Relaxed structures: Fm-3m PbSe(100) on Ia-3 AgSbF6(100)

5 cells of PbSe(100) on 1 of AgSbF6(100), with [031] along [001]; the film is strained by −1.3% and −1.3% in the plane and +0.6% along its normal. The learned potential PET-MAD placed the film on the substrate, for up to three pairs of terminations. DFT then relaxed up to 6 Å on each side of the interface, with the rest of the substrate held and the rest of the film rigid, and the same atoms of each slab alone.

The strained slab of Fm-3m PbSe(100) alone (40 Pb and 40 Se atoms), relaxed in r2SCAN+rVV10:
80
Lattice="9.5874 0 0 0 9.5874 0 0 0 34.56" pbc="T T F"
Se 0.28 0.887 6.515
Se 4.115 2.804 6.515
Se 7.95 4.722 6.515
Se 2.198 6.639 6.515
Se 6.033 8.557 6.515
Pb 6.991 1.846 6.574
Pb 1.238 3.763 6.574
Pb 5.073 5.681 6.574
Pb 8.908 7.598 6.574
Pb 3.156 9.516 6.574
Pb 0.279 0.888 9.461
Se 6.991 1.847 9.486
Pb 4.114 2.805 9.461
Se 1.238 3.764 9.486
Pb 7.949 4.723 9.461
Se 5.073 5.681 9.486
Pb 2.196 6.64 9.461
Se 8.908 7.599 9.486
Pb 6.031 8.558 9.461
Se 3.156 9.516 9.486
Se 0.276 0.892 12.644
Pb 6.987 1.85 12.644
Se 4.111 2.809 12.644
Pb 1.235 3.768 12.644
Se 7.946 4.727 12.644
Pb 5.07 5.685 12.644
Se 2.194 6.644 12.644
Pb 8.905 7.603 12.644
Se 6.029 8.562 12.644
Pb 3.152 9.52 12.644
Pb 0.276 0.892 15.734
Se 6.987 1.85 15.734
Pb 4.111 2.809 15.734
Se 1.235 3.768 15.734
Pb 7.946 4.727 15.734
Se 5.07 5.685 15.734
Pb 2.194 6.644 15.734
Se 8.905 7.603 15.734
Pb 6.029 8.562 15.734
Se 3.152 9.52 15.734
Se 0.276 0.892 18.824
Pb 6.987 1.85 18.824
Se 4.111 2.809 18.824
Pb 1.235 3.768 18.824
Se 7.946 4.727 18.824
Pb 5.07 5.685 18.824
Se 2.194 6.644 18.824
Pb 8.905 7.603 18.824
Se 6.029 8.562 18.824
Pb 3.152 9.52 18.824
Pb 0.276 0.892 21.914
Se 6.987 1.85 21.914
Pb 4.111 2.809 21.914
Se 1.235 3.768 21.914
Pb 7.946 4.727 21.914
Se 5.07 5.685 21.914
Pb 2.194 6.644 21.914
Se 8.905 7.603 21.914
Pb 6.029 8.562 21.914
Se 3.152 9.52 21.914
Se 0.28 0.885 25.111
Pb 6.99 1.843 25.127
Se 4.115 2.803 25.111
Pb 1.237 3.761 25.127
Se 7.95 4.72 25.111
Pb 5.072 5.678 25.127
Se 2.197 6.638 25.111
Pb 8.907 7.596 25.127
Se 6.032 8.555 25.111
Pb 3.155 9.513 25.127
Pb 0.277 0.885 28.003
Se 6.993 1.845 28.038
Pb 4.112 2.802 28.003
Se 1.241 3.762 28.038
Pb 7.947 4.72 28.003
Se 5.076 5.68 28.038
Pb 2.194 6.637 28.003
Se 8.911 7.597 28.038
Pb 6.029 8.555 28.003
Se 3.158 9.515 28.038
